Relaxed structures from a DFT study of the reaction N-H* + SiMe2(NMe2)2 → N-SiMe(NMe2)2* + CH4 (first ligand exchange) on β-Si3N4(0001) with 6.0 NH2 and 6.0 NH per nm²

They can include metastable forms and reference structures, such as a clean host or a free molecule. Learned potentials proposed many of the starting structures, and made any amorphous part.

A slab (C5H59N71Si46), relaxed in r2SCAN+rVV10 with the first 60 atoms held:
181
Lattice="13.1581 0 0 -6.5791 11.3953 0 0 0 27.5" pbc="T T F"
H 10.907 0.976 6
H 6.859 1.361 6
H 1.971 1.461 6
H 4.328 4.775 6
H 0.28 5.159 6
H 8.55 5.26 6
H -2.251 8.573 6
H 6.859 8.958 6
H 1.971 9.058 6
H 4.546 1.866 6.36
H -0.657 2.727 6.36
H 9.269 3.005 6.359
H -2.033 5.664 6.36
H 5.922 6.525 6.36
H 2.689 6.803 6.359
H 4.546 9.463 6.36
H -0.657 10.323 6.36
H -3.89 10.602 6.359
N 8.772 0 7.197
Si 10.487 0.212 7.197
Si 7.731 1.379 7.197
Si 1.52 2.207 7.197
N -0.203 2.392 7.197
N 4.609 2.426 7.197
N 8.752 2.779 7.197
N 2.193 3.798 7.197
Si 3.908 4.011 7.197
Si 1.152 5.177 7.197
Si 8.099 6.006 7.197
N -1.97 6.225 7.197
N 6.376 6.191 7.197
N 2.173 6.577 7.197
N -4.386 7.597 7.197
Si -2.672 7.809 7.197
Si 7.731 8.975 7.197
Si 1.52 9.804 7.197
N -0.203 9.989 7.197
N 4.609 10.023 7.197
N -4.406 10.375 7.197
N 4.386 0 8.649
N 10.985 1.02 8.649
N 1.97 1.372 8.649
N 6.783 1.406 8.649
Si 5.059 1.591 8.649
Si -1.152 2.42 8.649
Si 9.251 3.586 8.649
N -2.193 3.799 8.649
N 4.406 4.818 8.649
N 0.203 5.205 8.649
N 8.549 5.171 8.649
Si -1.52 5.389 8.649
Si 5.427 6.218 8.649
Si 2.672 7.384 8.649
N 4.386 7.597 8.649
N -2.173 8.617 8.649
N 1.97 8.969 8.649
N 6.782 9.003 8.649
Si 5.059 9.188 8.649
Si -1.152 10.017 8.649
Si -3.908 11.183 8.649
Si 10.491 0.199 10.099
Si 7.739 1.388 10.101
Si 1.506 2.208 10.101
N -0.217 2.392 10.093
N 4.614 2.412 10.093
N 8.761 2.791 10.092
N 2.193 3.8 10.131
Si 3.913 3.998 10.1
Si 1.159 5.191 10.101
Si 8.085 6.007 10.101
N -1.962 6.212 10.093
N 6.359 6.191 10.095
N 2.181 6.594 10.097
N -4.386 7.598 10.13
Si -2.664 7.798 10.102
Si 7.737 8.987 10.101
Si 1.506 9.8 10.113
N -0.219 9.985 10.097
N 4.613 10.007 10.096
N -4.4 10.388 10.093
N 2.192 11.391 10.131
N 10.988 1.004 11.546
N 1.954 1.375 11.554
N 6.792 1.423 11.552
Si 5.074 1.584 11.552
Si -1.163 2.407 11.553
Si 9.25 3.602 11.552
N -2.19 3.799 11.643
N 4.411 4.799 11.555
N 0.217 5.224 11.554
N 8.531 5.174 11.554
Si -1.505 5.386 11.555
Si 5.416 6.206 11.556
Si 2.664 7.4 11.561
N -2.167 8.599 11.556
N 1.942 8.97 11.583
N 6.791 9.016 11.555
Si 5.072 9.185 11.559
Si -1.162 10.005 11.56
Si -3.912 11.197 11.554
N -2.194 11.393 11.645
N 4.384 7.596 11.655
N -0.157 2.414 12.933
N 4.561 2.444 12.935
N 8.759 2.729 12.932
N 6.422 6.219 12.937
N -2.022 6.251 12.934
N -0.162 10.03 12.948
N 4.556 10.058 12.938
N -4.406 10.32 12.934
Si 10.469 0.24 13.012
Si 7.723 1.373 13.012
Si 1.535 2.202 13.019
Si 3.899 4.014 13.014
Si 1.14 5.149 13.016
Si 8.116 6.004 13.018
N 2.19 6.509 12.951
Si -2.687 7.822 13.016
Si 7.724 8.958 13.014
Si 1.533 9.816 13.054
N 8.765 0.008 13.173
N 2.194 3.793 13.183
N 8.768 7.594 13.18
H 4.149 1.811 13.621
H 9.518 2.669 13.612
H -0.502 3.085 13.619
H -2.437 5.617 13.617
H 2.997 6.382 13.567
H 6.083 6.897 13.618
H 4.176 9.432 13.644
H -3.649 10.273 13.616
H -0.513 10.707 13.624
H 1.906 7.956 14.303
N 10.88 1.156 14.413
N 6.732 1.335 14.43
N 2.097 1.371 14.426
N 4.345 4.924 14.413
N 0.118 5.065 14.405
N 8.679 5.175 14.425
N -2.251 8.731 14.416
N 6.721 8.901 14.423
H 6.078 2.098 14.539
H 5.325 5.136 14.539
H -0.54 5.819 14.545
H -1.275 8.956 14.54
N 2.011 8.956 14.487
H 1.785 0.421 14.562
H 11.859 1.341 14.578
H 8.383 4.218 14.557
H 6.089 9.678 14.555
H 10.43 0.744 15.223
H 7.279 1.204 15.271
H 2.038 1.906 15.281
H 3.916 4.618 15.275
H 0.595 4.833 15.263
H 8.622 5.706 15.282
H -2.677 8.425 15.279
H 7.221 8.691 15.276
H 2.251 6.491 15.64
H -0.235 10.759 16.054
H 4.637 9.345 16.233
Si 1.901 9.39 16.151
H -0.472 9.09 16.563
N 3.025 10.628 16.632
H 5.101 11.025 16.563
C 2.216 6.615 16.719
C 0.191 9.955 16.658
C 4.406 10.222 16.839
H 3.046 6.034 17.146
H 1.279 6.16 17.088
N 2.337 8 17.089
H 9.875 1.241 17.215
H 8.208 0.661 17.287
C 9.246 0.372 17.451
H 0.159 10.259 17.707
H 4.603 9.96 17.89
H 9.371 0.173 18.529
C 2.361 8.169 18.527
H 2.447 9.225 18.792
H 3.218 7.643 18.969
H 1.451 7.777 19.009

A slab (C5H59N71Si46), relaxed in r2SCAN+rVV10 with the first 60 atoms held:
181
Lattice="13.1581 0 0 -6.5791 11.3953 0 0 0 27.5" pbc="T T F"
H 10.907 0.976 6
H 6.859 1.361 6
H 1.971 1.461 6
H 4.328 4.775 6
H 0.28 5.159 6
H 8.55 5.26 6
H -2.251 8.573 6
H 6.859 8.958 6
H 1.971 9.058 6
H 4.546 1.866 6.36
H -0.657 2.727 6.36
H 9.268 3.005 6.359
H -2.033 5.664 6.36
H 5.922 6.525 6.36
H 2.69 6.803 6.359
H 4.546 9.463 6.36
H -0.657 10.323 6.36
H -3.89 10.602 6.359
N 8.772 0 7.197
Si 10.487 0.212 7.197
Si 7.731 1.378 7.197
Si 1.52 2.207 7.197
N -0.203 2.392 7.197
N 4.609 2.426 7.197
N 8.752 2.779 7.197
N 2.193 3.798 7.197
Si 3.908 4.011 7.197
Si 1.152 5.177 7.197
Si 8.099 6.006 7.197
N -1.97 6.225 7.197
N 6.376 6.19 7.197
N 2.173 6.577 7.197
N -4.386 7.597 7.197
Si -2.672 7.809 7.197
Si 7.731 8.975 7.197
Si 1.52 9.804 7.197
N -0.203 9.989 7.197
N 4.609 10.023 7.197
N -4.406 10.375 7.197
N 4.386 0 8.649
N 10.985 1.02 8.649
N 1.97 1.372 8.649
N 6.782 1.406 8.649
Si 5.059 1.591 8.649
Si -1.152 2.42 8.649
Si 9.251 3.586 8.649
N -2.193 3.798 8.649
N 4.406 4.818 8.649
N 0.203 5.205 8.649
N 8.549 5.171 8.649
Si -1.52 5.39 8.649
Si 5.427 6.218 8.649
Si 2.672 7.384 8.649
N 4.386 7.597 8.649
N -2.173 8.617 8.649
N 1.97 8.969 8.649
N 6.782 9.003 8.649
Si 5.059 9.188 8.649
Si -1.152 10.017 8.649
Si -3.908 11.183 8.649
Si 10.492 0.2 10.104
Si 7.74 1.389 10.102
Si 1.504 2.209 10.101
N -0.221 2.391 10.095
N 4.617 2.414 10.092
N 8.762 2.791 10.094
N 2.192 3.8 10.131
Si 3.913 3.998 10.1
Si 1.158 5.191 10.102
Si 8.085 6.006 10.102
N -1.963 6.212 10.095
N 6.36 6.19 10.095
N 2.18 6.593 10.097
N -4.386 7.597 10.132
Si -2.664 7.798 10.101
Si 7.737 8.986 10.1
Si 1.506 9.8 10.113
N -0.217 9.987 10.094
N 4.614 10.008 10.097
N -4.4 10.387 10.091
N 2.193 11.392 10.137
Si 5.078 1.584 11.549
Si -3.91 11.2 11.548
N 4.386 0.001 11.635
N 10.989 0.999 11.561
N 1.95 1.375 11.552
N 6.798 1.424 11.555
Si -1.165 2.407 11.557
Si 9.248 3.601 11.556
N -2.192 3.8 11.648
N 4.413 4.797 11.555
N 0.215 5.223 11.556
N 8.529 5.172 11.557
Si -1.506 5.388 11.558
Si 5.415 6.204 11.556
Si 2.665 7.4 11.561
N -2.164 8.6 11.554
N 1.939 8.97 11.582
N 6.792 9.016 11.553
Si 5.072 9.18 11.557
Si -1.162 10.009 11.554
N 4.384 7.593 11.651
N -0.156 2.423 12.935
N 4.55 2.44 12.926
N 8.766 2.719 12.936
N 6.418 6.219 12.941
N -2.02 6.255 12.942
N 2.192 6.501 12.943
N -0.165 10.046 12.938
N 4.555 10.042 12.939
N -4.398 10.324 12.926
Si 10.476 0.224 13.028
Si 7.724 1.367 13.022
Si 1.536 2.201 13.017
Si 3.897 4.011 13.01
Si 1.143 5.145 13.016
Si 8.114 6.008 13.019
Si -2.687 7.83 13.015
Si 7.729 8.967 13.008
Si 1.525 9.811 13.058
N 8.771 0.001 13.207
N 2.195 3.789 13.178
N 8.768 7.597 13.175
H 4.132 1.806 13.607
H 9.52 2.677 13.622
H -0.488 3.103 13.619
H -2.452 5.622 13.615
H 2.978 6.398 13.587
H 6.081 6.899 13.622
H -3.642 10.271 13.609
H -0.505 10.737 13.608
H 4.223 9.416 13.669
H 1.798 7.912 14.263
N 10.95 1.117 14.429
N 6.695 1.34 14.405
N 2.095 1.368 14.424
N 4.342 4.904 14.421
N 0.137 5.067 14.417
N 8.677 5.178 14.425
N -2.265 8.759 14.407
N 6.75 8.917 14.427
H 11.935 1.335 14.505
H 6.02 2.089 14.472
H 5.322 5.115 14.55
H -0.553 5.797 14.521
N 1.936 8.906 14.468
H -1.297 9.024 14.513
H 1.788 0.415 14.553
H 8.373 4.224 14.56
H 6.075 9.653 14.58
H 10.601 0.729 15.294
H 7.167 1.188 15.283
H 2.02 1.9 15.281
H 3.919 4.569 15.276
H 0.65 4.934 15.278
H 8.62 5.71 15.282
H -2.653 8.424 15.278
H 7.277 8.726 15.268
H -0.121 7.692 15.663
H 3.919 7.015 15.836
H 5.532 7.643 16.135
Si 2.295 9.198 16.117
H 8.805 0.335 16.188
C 4.502 7.653 16.501
N 3.967 9.002 16.512
H 0.678 10.962 16.555
C 0.068 7.644 16.733
C 1.76 10.888 16.702
N 1.448 7.974 17.016
H 5.771 9.98 16.974
H -0.164 6.626 17.072
H -0.642 8.321 17.24
C 4.739 9.899 17.34
H 4.31 10.902 17.338
H 4.489 7.196 17.504
H 1.95 10.995 17.773
C 1.744 7.846 18.429
H 4.796 9.562 18.389
H 2.77 8.15 18.636
H 1.627 6.805 18.758
H 1.077 8.461 19.055

A slab (C5H59N71Si46), relaxed in r2SCAN+rVV10 with the first 60 atoms held:
181
Lattice="13.1581 0 0 -6.5791 11.3953 0 0 0 27.5" pbc="T T F"
H 10.907 0.976 6
H 6.859 1.361 6
H 1.971 1.461 6
H 4.328 4.775 6
H 0.28 5.159 6
H 8.55 5.26 6
H -2.251 8.573 6
H 6.859 8.958 6
H 1.971 9.058 6
H 4.546 1.866 6.36
H -0.657 2.727 6.36
H 9.269 3.005 6.359
H -2.033 5.664 6.36
H 5.922 6.525 6.36
H 2.689 6.803 6.359
H 4.546 9.463 6.36
H -0.657 10.323 6.36
H -3.89 10.602 6.359
N 8.772 0 7.197
Si 10.487 0.212 7.197
Si 7.731 1.379 7.197
Si 1.52 2.207 7.197
N -0.203 2.392 7.197
N 4.609 2.426 7.197
N 8.752 2.779 7.197
N 2.193 3.798 7.197
Si 3.908 4.011 7.197
Si 1.152 5.177 7.197
Si 8.099 6.006 7.197
N -1.97 6.225 7.197
N 6.376 6.191 7.197
N 2.173 6.577 7.197
N -4.386 7.597 7.197
Si -2.672 7.809 7.197
Si 7.731 8.975 7.197
Si 1.52 9.804 7.197
N -0.203 9.989 7.197
N 4.609 10.023 7.197
N -4.406 10.375 7.197
N 4.386 0 8.649
N 10.985 1.02 8.649
N 1.97 1.372 8.649
N 6.783 1.406 8.649
Si 5.059 1.591 8.649
Si -1.152 2.42 8.649
Si 9.251 3.586 8.649
N -2.193 3.799 8.649
N 4.406 4.818 8.649
N 0.203 5.205 8.649
N 8.549 5.171 8.649
Si -1.52 5.389 8.649
Si 5.427 6.218 8.649
Si 2.672 7.384 8.649
N 4.386 7.597 8.649
N -2.173 8.617 8.649
N 1.97 8.969 8.649
N 6.782 9.003 8.649
Si 5.059 9.188 8.649
Si -1.152 10.017 8.649
Si -3.908 11.183 8.649
Si 10.49 0.199 10.098
Si 7.739 1.388 10.101
Si 1.506 2.208 10.101
N -0.217 2.392 10.092
N 4.615 2.413 10.093
N 8.761 2.791 10.093
N 2.193 3.8 10.131
Si 3.914 3.998 10.1
Si 1.16 5.19 10.1
Si 8.085 6.007 10.101
N -1.962 6.212 10.093
N 6.359 6.191 10.095
N 2.181 6.593 10.098
N -4.386 7.598 10.132
Si -2.665 7.798 10.102
Si 7.737 8.987 10.101
Si 1.506 9.8 10.113
N -0.219 9.986 10.098
N 4.613 10.007 10.096
N -4.399 10.388 10.093
N 2.192 11.391 10.131
N 10.987 1.004 11.546
N 1.955 1.375 11.553
N 6.792 1.423 11.552
Si 5.074 1.584 11.552
Si -1.163 2.406 11.552
Si 9.25 3.603 11.552
N -2.19 3.799 11.644
N 4.41 4.799 11.556
N 0.216 5.223 11.552
N 8.531 5.174 11.554
Si -1.505 5.386 11.554
Si 5.415 6.206 11.556
Si 2.663 7.399 11.563
N -2.167 8.599 11.556
N 1.942 8.97 11.583
N 6.791 9.016 11.555
Si 5.072 9.185 11.56
Si -1.161 10.005 11.561
Si -3.911 11.197 11.553
N -2.193 11.394 11.646
N 4.383 7.596 11.657
N -0.157 2.412 12.932
N 4.562 2.445 12.937
N 8.758 2.73 12.932
N 6.422 6.218 12.938
N -2.021 6.251 12.934
N -0.162 10.03 12.949
N 4.557 10.059 12.938
N -4.405 10.321 12.934
Si 10.47 0.241 13.012
Si 7.723 1.374 13.013
Si 1.536 2.201 13.018
Si 3.899 4.015 13.015
Si 1.138 5.147 13.014
Si 8.117 6.004 13.018
N 2.186 6.509 12.953
Si -2.686 7.823 13.016
Si 7.725 8.958 13.014
Si 1.534 9.817 13.054
N 8.765 0.009 13.174
N 2.194 3.792 13.182
N 8.768 7.594 13.179
H 4.15 1.813 13.621
H 9.517 2.67 13.612
H -0.501 3.086 13.615
H -2.436 5.617 13.616
H 2.992 6.38 13.57
H 6.083 6.896 13.619
H 4.177 9.433 13.645
H -3.648 10.272 13.616
H -0.512 10.707 13.625
H 1.926 7.957 14.297
N 10.881 1.159 14.411
N 6.733 1.334 14.432
N 2.099 1.372 14.426
N 4.339 4.929 14.414
N 0.11 5.051 14.398
N 8.679 5.176 14.426
N -2.251 8.731 14.417
N 6.722 8.901 14.422
H 6.077 2.095 14.541
H 5.317 5.142 14.547
H -1.275 8.956 14.543
N 2.019 8.957 14.483
H 1.789 0.421 14.563
H 11.86 1.347 14.573
H 8.382 4.22 14.56
H -0.543 5.805 14.552
H 6.092 9.679 14.554
H 10.434 0.747 15.223
H 7.28 1.205 15.274
H 2.044 1.908 15.281
H 3.9 4.633 15.274
H 0.578 4.791 15.254
H 8.621 5.709 15.282
H -2.678 8.426 15.279
H 7.221 8.691 15.276
H 2.085 6.478 15.635
H -0.214 10.746 16.074
H 4.662 9.33 16.205
Si 1.925 9.38 16.151
H 5.128 11.013 16.521
H -0.445 9.073 16.572
N 3.056 10.607 16.636
C 2.061 6.615 16.713
C 0.217 9.939 16.671
C 4.441 10.207 16.813
H 1.068 6.293 17.076
N 2.367 7.976 17.072
H 9.899 1.223 17.216
H 2.801 5.93 17.151
H 8.24 0.625 17.323
C 9.284 0.347 17.464
H 0.189 10.236 17.723
H 4.663 9.949 17.86
H 9.435 0.147 18.538
C 2.423 8.143 18.511
H 2.634 9.181 18.772
H 3.218 7.521 18.942
H 1.48 7.857 19.005
